Relaxed structures from a DFT study of an ordered alloy with Ga on 1 of 8 Al sites in AlN (P63mc); wurtzite structure, neutral Al7GaN8 cell of symmetry P3m1, in shear on (10-10) along [-12-10]

They can include metastable forms, forms that only their symmetry keeps from distorting, and reference structures, such as a clean host or a free molecule. Many lattices were held, and may come from another functional.

The crystal with its guest (Al7GaN8), relaxed in r2SCAN with the lattice free:
{"group": "P3m1", "cell": {"a": 6.228, "c": 5.008}, "sites": [["Al", "1c", "2/3", "1/3", 0.5024], ["Al", "3d", 0.1658, 0.3315, 0.5019], ["Al", "3d", 0.3338, 0.1669, 0.0018], ["Ga", "1b", "1/3", "2/3", 0.001], ["N", "1b", "1/3", "2/3", 0.6094], ["N", "1c", "2/3", "1/3", 0.1216], ["N", "3d", 0.1627, 0.3254, 0.1238], ["N", "3d", 0.3338, 0.1669, 0.6224]]}

The crystal with its guest (7 Al, 1 Ga and 8 N atoms), relaxed in r2SCAN with its shear strain held at 1.4% and its other strains free:
16
Lattice="-0.0004 5.0075 0 -3.0382 0 5.3945 3.1892 0 5.3945" pbc="T T T"
Al 0.015 2.494 1.803
N -0.019 4.388 1.82
N 0.059 1.891 3.597
Al 0.054 4.998 3.597
Al -1.496 2.494 4.486
Al 1.617 2.491 4.495
N -1.502 4.388 4.453
N 1.612 4.398 4.496
N 1.652 1.891 6.291
N -1.461 1.956 6.293
Ga -1.466 5.003 6.294
Al 1.647 4.998 6.291
Al 0.107 2.494 7.198
N 0.131 4.388 7.215
N 0.13 1.891 8.992
Al 0.125 4.999 8.993

The crystal with its guest (7 Al, 1 Ga and 8 N atoms), relaxed in r2SCAN with its shear strain held at 3.5% and its other strains free:
16
Lattice="-0.001 5.0061 0 -2.9218 0.0002 5.3999 3.2994 0.0002 5.3999" pbc="T T T"
Al 0.05 2.493 1.804
N 0.009 4.387 1.823
N 0.144 1.891 3.598
Al 0.131 4.997 3.6
Al -1.404 2.493 4.491
Al 1.706 2.491 4.5
N -1.419 4.387 4.46
N 1.692 4.398 4.502
N 1.793 1.891 6.295
N -1.316 1.956 6.297
Ga -1.327 5.001 6.3
Al 1.78 4.997 6.297
Al 0.256 2.493 7.205
N 0.272 4.386 7.225
N 0.329 1.891 8.999
Al 0.315 4.998 9.002

The crystal with its guest (7 Al, 1 Ga and 8 N atoms), relaxed in r2SCAN with its shear strain held at 7% and its other strains free:
16
Lattice="-0.002 5.0015 0 -2.7225 0.0012 5.4176 3.4776 0.0012 5.4176" pbc="T T T"
Al 0.108 2.491 1.812
N 0.054 4.385 1.835
N 0.287 1.889 3.602
Al 0.26 4.991 3.609
Al -1.248 2.491 4.507
Al 1.851 2.489 4.517
N -1.278 4.384 4.481
N 1.823 4.395 4.525
N 2.026 1.891 6.309
N -1.072 1.956 6.311
Ga -1.094 4.998 6.317
Al 2 4.993 6.316
Al 0.502 2.492 7.231
N 0.505 4.384 7.255
N 0.66 1.892 9.023
Al 0.633 4.995 9.031

The crystal with its guest (7 Al, 1 Ga and 8 N atoms), relaxed in r2SCAN with its shear strain held at 10.5% and its other strains free:
16
Lattice="-0.0033 4.9938 0 -2.5182 0.0017 5.4425 3.6509 0.0017 5.4425" pbc="T T T"
Al 0.166 2.486 1.822
N 0.099 4.379 1.853
N 0.429 1.887 3.608
Al 0.388 4.982 3.623
Al -1.089 2.487 4.53
Al 1.994 2.484 4.541
N -1.135 4.379 4.514
N 1.952 4.389 4.556
N 2.257 1.889 6.328
N -0.824 1.956 6.329
Ga -0.859 4.991 6.345
Al 2.217 4.984 6.342
Al 0.75 2.488 7.267
N 0.739 4.379 7.299
N 0.992 1.892 9.054
Al 0.95 4.987 9.071

The crystal with its guest (7 Al, 1 Ga and 8 N atoms), relaxed in r2SCAN with its shear strain held at 14% and its other strains free:
16
Lattice="-0.0048 4.982 0 -2.3079 0.0033 5.4754 3.8181 0.0033 5.4754" pbc="T T T"
Al 0.224 2.479 1.836
N 0.143 4.371 1.878
N 0.572 1.884 3.614
Al 0.517 4.969 3.641
Al -0.927 2.481 4.561
Al 2.132 2.478 4.572
N -0.989 4.371 4.556
N 2.077 4.382 4.598
N 2.485 1.887 6.352
N -0.574 1.954 6.352
Ga -0.621 4.978 6.378
Al 2.431 4.972 6.377
Al 0.995 2.483 7.314
N 0.972 4.372 7.358
N 1.323 1.893 9.095
Al 1.268 4.978 9.123

The crystal with its guest (7 Al, 1 Ga and 8 N atoms), relaxed in r2SCAN with its shear strain held at 17.5% and its other strains free:
16
Lattice="-0.0058 4.9665 0 -2.0938 0.0049 5.5107 3.9816 0.0049 5.5107" pbc="T T T"
Al 0.28 2.469 1.852
N 0.187 4.361 1.908
N 0.716 1.882 3.621
Al 0.647 4.953 3.66
Al -0.765 2.472 4.595
Al 2.27 2.47 4.607
N -0.84 4.361 4.604
N 2.202 4.372 4.645
N 2.711 1.885 6.376
N -0.321 1.953 6.376
Ga -0.382 4.964 6.413
Al 2.645 4.955 6.414
Al 1.241 2.475 7.365
N 1.203 4.362 7.421
N 1.656 1.892 9.137
Al 1.588 4.963 9.177

The crystal with its guest (7 Al, 1 Ga and 8 N atoms), relaxed in r2SCAN with its shear strain held at 21% and its other strains free:
16
Lattice="-0.007 4.9463 0 -1.877 0.0058 5.5448 4.1424 0.0058 5.5448" pbc="T T T"
Al 0.335 2.457 1.871
N 0.231 4.348 1.94
N 0.859 1.877 3.625
Al 0.78 4.929 3.678
Al -0.603 2.459 4.63
Al 2.404 2.456 4.641
N -0.69 4.347 4.654
N 2.326 4.357 4.692
N 2.937 1.882 6.398
N -0.068 1.951 6.396
Ga -0.14 4.943 6.447
Al 2.858 4.933 6.447
Al 1.484 2.463 7.416
N 1.435 4.349 7.483
N 1.988 1.889 9.174
Al 1.909 4.941 9.226

The crystal with its guest (7 Al, 1 Ga and 8 N atoms), relaxed in r2SCAN with its shear strain held at 28% and its other strains free:
16
Lattice="-0.0065 4.8869 0 -1.4342 0.0078 5.6019 4.4547 0.0078 5.6019" pbc="T T T"
Al 0.435 2.416 1.919
N 0.315 4.308 2.01
N 1.146 1.866 3.628
Al 1.056 4.858 3.7
Al -0.285 2.42 4.708
Al 2.66 2.417 4.71
N -0.383 4.308 4.753
N 2.579 4.318 4.77
N 0.443 1.944 6.426
N 3.387 1.871 6.419
Ga 0.354 4.879 6.495
Al 3.294 4.86 6.482
Al 1.965 2.425 7.511
N 1.9 4.311 7.588
N 2.657 1.884 9.224
Al 2.569 4.875 9.288

The crystal with its guest (7 Al, 1 Ga and 8 N atoms), relaxed in r2SCAN with its shear strain held at 26.25% and its other strains free:
16
Lattice="-0.0091 4.9048 0 -1.5467 0.0054 5.5894 4.3784 0.0054 5.5894" pbc="T T T"
Al 0.412 2.428 1.904
N 0.294 4.319 1.99
N 1.074 1.868 3.628
Al 0.983 4.878 3.696
Al -0.365 2.431 4.686
Al 2.597 2.428 4.694
N -0.463 4.318 4.726
N 2.512 4.328 4.753
N 0.313 1.944 6.419
N 3.274 1.872 6.418
Ga 0.227 4.896 6.485
Al 3.182 4.88 6.479
Al 1.845 2.434 7.489
N 1.781 4.32 7.566
N 2.488 1.883 9.217
Al 2.399 4.892 9.28

The crystal with its guest (7 Al, 1 Ga and 8 N atoms), relaxed in r2SCAN with its shear strain held at 24.5% and its other strains free:
16
Lattice="-0.0073 4.9203 0 -1.6571 0.0062 5.5762 4.3 0.0062 5.5762" pbc="T T T"
Al 0.388 2.439 1.892
N 0.274 4.33 1.972
N 1.003 1.872 3.627
Al 0.915 4.897 3.691
Al -0.442 2.442 4.668
Al 2.534 2.439 4.678
N -0.538 4.329 4.703
N 2.451 4.339 4.735
N 0.188 1.947 6.414
N 3.162 1.876 6.414
Ga 0.105 4.915 6.474
Al 3.074 4.901 6.472
Al 1.727 2.446 7.467
N 1.667 4.331 7.541
N 2.322 1.886 9.207
Al 2.235 4.912 9.266

The crystal with its guest (Al7GaN8), relaxed in PBEsol with the lattice free:
{"group": "P3m1", "cell": {"a": 6.244, "c": 5.016}, "sites": [["Al", "1a", 0, 0, 0.5025], ["Al", "3d", 0.0017, 0.5008, 0.5021], ["Al", "3d", 0.1664, 0.3328, 0.0019], ["Ga", "1c", "2/3", "1/3", 0.0008], ["N", "1a", 0, 0, 0.1215], ["N", "1c", "2/3", "1/3", 0.6103], ["N", "3d", 0.0072, 0.5036, 0.1234], ["N", "3d", 0.1665, 0.3329, 0.6221]]}

The crystal with its guest (7 Al, 1 Ga and 8 N atoms), relaxed in PBEsol with its shear strain held at 1.4% and its other strains free:
16
Lattice="-0.0004 5.0161 0 -3.0455 0 5.4086 3.1969 0 5.4086" pbc="T T T"
Al 0.016 2.497 1.807
N -0.016 4.397 1.822
N 0.06 1.895 3.606
Al 0.054 5.006 3.607
Al -1.5 2.497 4.498
Al 1.621 2.496 4.507
N -1.506 4.397 4.469
N 1.615 4.407 4.508
N 1.656 1.895 6.307
N -1.464 1.955 6.31
Ga -1.469 5.012 6.31
Al 1.651 5.007 6.307
Al 0.107 2.497 7.216
N 0.127 4.397 7.232
N 0.131 1.896 9.015
Al 0.125 5.007 9.016

The crystal with its guest (7 Al, 1 Ga and 8 N atoms), relaxed in PBEsol with its shear strain held at 3.5% and its other strains free:
16
Lattice="-0.0012 5.0147 0 -2.9289 0.0003 5.4138 3.3074 0.0003 5.4138" pbc="T T T"
Al 0.05 2.496 1.809
N 0.011 4.396 1.826
N 0.145 1.895 3.607
Al 0.132 5.005 3.609
Al -1.408 2.497 4.503
Al 1.71 2.495 4.512
N -1.423 4.396 4.476
N 1.695 4.406 4.514
N 1.798 1.895 6.311
N -1.319 1.955 6.313
Ga -1.331 5.011 6.316
Al 1.784 5.005 6.313
Al 0.255 2.497 7.224
N 0.268 4.396 7.241
N 0.331 1.896 9.022
Al 0.316 5.006 9.025

The crystal with its guest (7 Al, 1 Ga and 8 N atoms), relaxed in PBEsol with its shear strain held at 7% and its other strains free:
16
Lattice="-0.0026 5.0095 0 -2.7291 0.0012 5.4312 3.4861 0.0012 5.4312" pbc="T T T"
Al 0.108 2.493 1.816
N 0.055 4.393 1.839
N 0.289 1.894 3.611
Al 0.261 4.999 3.619
Al -1.251 2.494 4.519
Al 1.855 2.493 4.528
N -1.282 4.393 4.498
N 1.826 4.403 4.536
N 2.032 1.895 6.324
N -1.073 1.955 6.326
Ga -1.098 5.006 6.334
Al 2.004 5 6.332
Al 0.502 2.494 7.249
N 0.501 4.392 7.272
N 0.663 1.897 9.045
Al 0.634 5.002 9.053

The crystal with its guest (7 Al, 1 Ga and 8 N atoms), relaxed in PBEsol with its shear strain held at 10.5% and its other strains free:
16
Lattice="-0.0044 5.0011 0 -2.5229 0.0023 5.458 3.6585 0.0023 5.458" pbc="T T T"
Al 0.165 2.488 1.828
N 0.098 4.387 1.859
N 0.433 1.892 3.617
Al 0.39 4.989 3.633
Al -1.092 2.49 4.544
N -1.138 4.388 4.532
Al 1.997 2.488 4.554
N 1.953 4.397 4.57
N 2.263 1.894 6.345
N -0.824 1.955 6.346
Ga -0.862 4.999 6.362
Al 2.221 4.991 6.36
Al 0.749 2.491 7.287
N 0.733 4.388 7.318
N 0.997 1.897 9.079
Al 0.953 4.995 9.095

The crystal with its guest (7 Al, 1 Ga and 8 N atoms), relaxed in PBEsol with its shear strain held at 14% and its other strains free:
16
Lattice="-0.0062 4.9893 0 -2.3108 0.0036 5.4915 3.8249 0.0036 5.4915" pbc="T T T"
Al 0.222 2.481 1.842
N 0.14 4.38 1.886
N 0.577 1.889 3.624
Al 0.519 4.976 3.653
Al -0.929 2.483 4.576
Al 2.136 2.481 4.585
N -0.991 4.38 4.577
N 2.078 4.389 4.613
N 2.492 1.892 6.368
N -0.572 1.954 6.369
Ga -0.625 4.988 6.397
Al 2.435 4.979 6.395
Al 0.995 2.485 7.335
N 0.965 4.381 7.378
N 1.33 1.897 9.119
Al 1.272 4.984 9.148

The crystal with its guest (7 Al, 1 Ga and 8 N atoms), relaxed in PBEsol with its shear strain held at 17.5% and its other strains free:
16
Lattice="-0.0078 4.9717 0 -2.0956 0.0056 5.527 3.9882 0.0056 5.527" pbc="T T T"
Al 0.278 2.47 1.86
N 0.182 4.368 1.917
N 0.722 1.886 3.63
Al 0.651 4.956 3.672
Al -0.767 2.473 4.611
Al 2.273 2.471 4.62
N -0.843 4.368 4.626
N 2.203 4.378 4.66
N 2.72 1.89 6.391
N -0.319 1.953 6.393
Ga -0.385 4.971 6.434
Al 2.648 4.96 6.43
Al 1.24 2.476 7.386
N 1.196 4.37 7.441
N 1.665 1.898 9.16
Al 1.593 4.968 9.201

The crystal with its guest (7 Al, 1 Ga and 8 N atoms), relaxed in PBEsol with its shear strain held at 21% and its other strains free:
16
Lattice="-0.009 4.9489 0 -1.8774 0.0073 5.5615 4.1485 0.0073 5.5615" pbc="T T T"
Al 0.331 2.456 1.879
N 0.222 4.353 1.951
N 0.867 1.882 3.634
Al 0.784 4.93 3.69
Al -0.605 2.46 4.648
Al 2.407 2.457 4.655
N -0.692 4.354 4.678
N 2.327 4.363 4.705
N 2.946 1.886 6.411
N -0.065 1.951 6.414
Ga -0.144 4.948 6.469
Al 2.862 4.934 6.461
Al 1.484 2.464 7.438
N 1.427 4.356 7.503
N 2.001 1.896 9.197
Al 1.918 4.944 9.249

The crystal with its guest (7 Al, 1 Ga and 8 N atoms), relaxed in PBEsol with its shear strain held at 24.5% and its other strains free:
16
Lattice="-0.0104 4.9199 0 -1.6565 0.0074 5.5925 4.3062 0.0074 5.5925" pbc="T T T"
Al 0.379 2.436 1.904
N 0.26 4.334 1.987
N 1.012 1.875 3.637
Al 0.922 4.894 3.704
Al -0.444 2.44 4.687
Al 2.538 2.438 4.689
N -0.539 4.334 4.73
N 2.454 4.342 4.746
N 0.188 1.947 6.432
N 3.17 1.881 6.425
Ga 0.099 4.916 6.498
Al 3.077 4.899 6.482
Al 1.723 2.444 7.487
N 1.657 4.336 7.559
N 2.338 1.891 9.225
Al 2.249 4.91 9.285

The crystal with its guest (7 Al, 1 Ga and 8 N atoms), relaxed in PBEsol with its shear strain held at 28% and its other strains free:
16
Lattice="-0.0096 4.8775 0 -1.4303 0.0072 5.6169 4.4585 0.0072 5.6169" pbc="T T T"
Al 0.392 2.401 1.965
N 0.267 4.31 2.055
N 1.16 1.867 3.659
Al 1.071 4.843 3.731
Al 2.688 2.411 4.695
Al -0.283 2.408 4.755
N -0.378 4.305 4.804
N 2.608 4.311 4.751
N 3.391 1.873 6.404
N 0.416 1.938 6.474
Al 3.296 4.844 6.462
Ga 0.327 4.871 6.543
Al 1.954 2.415 7.51
N 1.886 4.307 7.581
N 2.705 1.889 9.21
Al 2.619 4.853 9.271

The crystal with its guest (7 Al, 1 Ga and 8 N atoms), relaxed in PBEsol with its shear strain held at 22.47% and its other strains free:
16
Lattice="-0.0094 4.9377 0 -1.7844 0.0075 5.5757 4.2146 0.0075 5.5757" pbc="T T T"
Al 0.352 2.448 1.889
N 0.238 4.346 1.967
N 0.928 1.879 3.636
Al 0.842 4.916 3.697
Al -0.536 2.452 4.665
Al 2.463 2.45 4.67
N -0.628 4.346 4.7
N 2.381 4.355 4.724
N 0.042 1.95 6.423
N 3.04 1.884 6.418
Ga -0.042 4.936 6.482
Al 2.952 4.92 6.472
Al 1.585 2.456 7.46
N 1.523 4.349 7.529
N 2.142 1.895 9.21
Al 2.056 4.932 9.267

The crystal with its guest (Al7GaN8), relaxed in RPBE with the lattice free:
{"group": "P3m1", "cell": {"a": 6.314, "c": 5.08}, "sites": [["Al", "1c", "2/3", "1/3", 0.5024], ["Al", "3d", 0.1657, 0.3314, 0.5018], ["Al", "3d", 0.3338, 0.1669, 0.0018], ["Ga", "1b", "1/3", "2/3", 0.0008], ["N", "1b", "1/3", "2/3", 0.6086], ["N", "1c", "2/3", "1/3", 0.1217], ["N", "3d", 0.1624, 0.3247, 0.124], ["N", "3d", 0.3338, 0.1669, 0.6225]]}

The crystal with its guest (7 Al, 1 Ga and 8 N atoms), relaxed in RPBE with its shear strain held at 1.4% and its other strains free:
16
Lattice="-0.0004 5.0796 0 -3.0797 0 5.469 3.2328 0 5.469" pbc="T T T"
Al 0.015 2.53 1.828
N -0.022 4.45 1.846
N 0.06 1.917 3.647
Al 0.054 5.07 3.647
Al -1.516 2.53 4.547
N -1.523 4.449 4.511
Al 1.64 2.528 4.558
N 1.633 4.461 4.558
N 1.675 1.918 6.378
N -1.481 1.988 6.38
Ga -1.486 5.075 6.38
Al 1.669 5.071 6.378
Al 0.11 2.531 7.298
N 0.136 4.449 7.316
N 0.132 1.918 9.116
Al 0.126 5.071 9.117

The crystal with its guest (7 Al, 1 Ga and 8 N atoms), relaxed in RPBE with its shear strain held at 3.5% and its other strains free:
16
Lattice="-0.001 5.0783 0 -2.9619 0.0003 5.4741 3.3446 0.0003 5.4741" pbc="T T T"
Al 0.051 2.53 1.83
N 0.006 4.449 1.85
N 0.146 1.917 3.647
Al 0.132 5.069 3.649
N -1.439 4.449 4.517
Al -1.423 2.53 4.551
Al 1.73 2.527 4.562
N 1.715 4.461 4.564
N 1.818 1.918 6.381
N -1.334 1.988 6.384
Ga -1.346 5.075 6.386
Al 1.804 5.07 6.384
Al 0.26 2.53 7.305
N 0.278 4.448 7.326
N 0.333 1.918 9.123
Al 0.319 5.07 9.126

The crystal with its guest (7 Al, 1 Ga and 8 N atoms), relaxed in RPBE with its shear strain held at 7% and its other strains free:
16
Lattice="-0.0022 5.074 0 -2.7604 0.001 5.4907 3.526 0.001 5.4907" pbc="T T T"
Al 0.11 2.527 1.836
N 0.051 4.446 1.862
N 0.291 1.916 3.651
Al 0.261 5.064 3.658
N -1.296 4.446 4.539
Al -1.264 2.528 4.566
Al 1.878 2.525 4.578
N 1.848 4.458 4.585
N 2.054 1.917 6.394
N -1.086 1.988 6.396
Ga -1.111 5.071 6.404
Al 2.026 5.065 6.402
Al 0.512 2.528 7.329
N 0.515 4.445 7.355
N 0.669 1.919 9.145
Al 0.64 5.067 9.153

The crystal with its guest (7 Al, 1 Ga and 8 N atoms), relaxed in RPBE with its shear strain held at 10.5% and its other strains free:
16
Lattice="-0.0037 5.0669 0 -2.5528 0.002 5.5168 3.7011 0.002 5.5168" pbc="T T T"
Al 0.169 2.523 1.847
N 0.097 4.442 1.88
N 0.436 1.914 3.657
Al 0.391 5.056 3.672
Al -1.102 2.525 4.591
Al 2.023 2.522 4.602
N -1.151 4.441 4.571
N 1.978 4.453 4.618
N 2.288 1.915 6.414
N -0.835 1.988 6.415
Ga -0.874 5.065 6.43
Al 2.245 5.058 6.43
Al 0.762 2.526 7.366
N 0.751 4.441 7.401
N 1.006 1.919 9.178
Al 0.961 5.062 9.194

The crystal with its guest (7 Al, 1 Ga and 8 N atoms), relaxed in RPBE with its shear strain held at 14% and its other strains free:
16
Lattice="-0.0053 5.0563 0 -2.3398 0.0031 5.5495 3.8708 0.0031 5.5495" pbc="T T T"
Al 0.229 2.517 1.861
N 0.141 4.435 1.906
N 0.581 1.911 3.663
Al 0.521 5.045 3.691
Al -0.938 2.519 4.621
Al 2.165 2.516 4.633
N -1.003 4.434 4.615
N 2.105 4.445 4.66
N 2.519 1.914 6.438
N -0.581 1.987 6.438
Al 2.461 5.047 6.465
Ga -0.633 5.055 6.465
Al 1.013 2.521 7.413
N 0.987 4.434 7.459
N 1.342 1.918 9.218
Al 1.282 5.052 9.247

The crystal with its guest (7 Al, 1 Ga and 8 N atoms), relaxed in RPBE with its shear strain held at 17.5% and its other strains free:
16
Lattice="-0.0059 5.0415 0 -2.1235 0.0052 5.5838 4.0373 0.0052 5.5838" pbc="T T T"
Al 0.287 2.509 1.877
N 0.186 4.425 1.935
N 0.727 1.908 3.669
Al 0.652 5.029 3.71
Al -0.774 2.51 4.653
Al 2.305 2.509 4.666
N -0.853 4.423 4.662
N 2.232 4.436 4.706
N 2.751 1.913 6.461
N -0.326 1.986 6.46
Ga -0.391 5.042 6.5
Al 2.678 5.033 6.5
Al 1.262 2.514 7.462
N 1.223 4.426 7.522
N 1.678 1.919 9.258
Al 1.607 5.039 9.3

The crystal with its guest (7 Al, 1 Ga and 8 N atoms), relaxed in RPBE with its shear strain held at 21% and its other strains free:
16
Lattice="-0.0079 5.023 0 -1.9033 0.0066 5.6187 4.1998 0.0066 5.6187" pbc="T T T"
Al 0.343 2.498 1.895
N 0.23 4.412 1.967
N 0.871 1.904 3.674
Al 0.785 5.008 3.728
Al -0.609 2.5 4.69
Al 2.441 2.498 4.702
N -0.702 4.411 4.712
N 2.357 4.423 4.753
N 2.978 1.908 6.483
N -0.069 1.985 6.482
Ga -0.147 5.024 6.535
Al 2.894 5.011 6.534
Al 1.51 2.504 7.514
N 1.457 4.414 7.585
N 2.016 1.917 9.297
Al 1.931 5.021 9.35

The crystal with its guest (7 Al, 1 Ga and 8 N atoms), relaxed in RPBE with its shear strain held at 28% and its other strains free:
16
Lattice="-0.0091 4.9695 0 -1.4557 0.0063 5.6746 4.5178 0.0063 5.6746" pbc="T T T"
Al 0.444 2.461 1.94
N 0.315 4.375 2.035
N 1.16 1.892 3.675
Al 1.063 4.942 3.75
Al -0.287 2.464 4.764
Al 2.7 2.461 4.768
N -0.392 4.374 4.809
N 2.612 4.385 4.831
N 3.433 1.896 6.504
N 0.447 1.976 6.51
Al 3.333 4.945 6.569
Ga 0.352 4.965 6.583
Al 1.997 2.468 7.607
N 1.929 4.376 7.69
N 2.691 1.908 9.346
Al 2.598 4.959 9.413

The crystal with its guest (7 Al, 1 Ga and 8 N atoms), relaxed in RPBE with its shear strain held at 26.25% and its other strains free:
16
Lattice="-0.0087 4.9849 0 -1.5692 0.0078 5.6617 4.4399 0.0078 5.6617" pbc="T T T"
Al 0.421 2.472 1.927
N 0.295 4.386 2.017
N 1.089 1.896 3.676
Al 0.993 4.963 3.746
Al -0.367 2.477 4.742
Al 2.638 2.473 4.752
N -0.471 4.387 4.784
N 2.548 4.396 4.814
N 3.32 1.9 6.502
N 0.318 1.98 6.502
Ga 0.226 4.984 6.573
Al 3.223 4.965 6.565
Al 1.876 2.48 7.584
N 1.81 4.388 7.665
N 2.522 1.913 9.337
Al 2.428 4.979 9.402

The crystal with its guest (7 Al, 1 Ga and 8 N atoms), relaxed in RPBE with its shear strain held at 24.5% and its other strains free:
16
Lattice="-0.0083 4.9992 0 -1.6806 0.0072 5.6499 4.3599 0.0072 5.6499" pbc="T T T"
Al 0.396 2.482 1.915
N 0.274 4.396 2
N 1.016 1.899 3.676
Al 0.922 4.979 3.742
Al -0.446 2.485 4.726
Al 2.573 2.482 4.737
N -0.548 4.395 4.761
N 2.484 4.406 4.796
N 3.206 1.904 6.498
N 0.19 1.981 6.498
Ga 0.101 4.999 6.563
Al 3.112 4.983 6.559
Al 1.755 2.489 7.564
N 1.693 4.398 7.643
N 2.353 1.915 9.328
Al 2.261 4.995 9.391
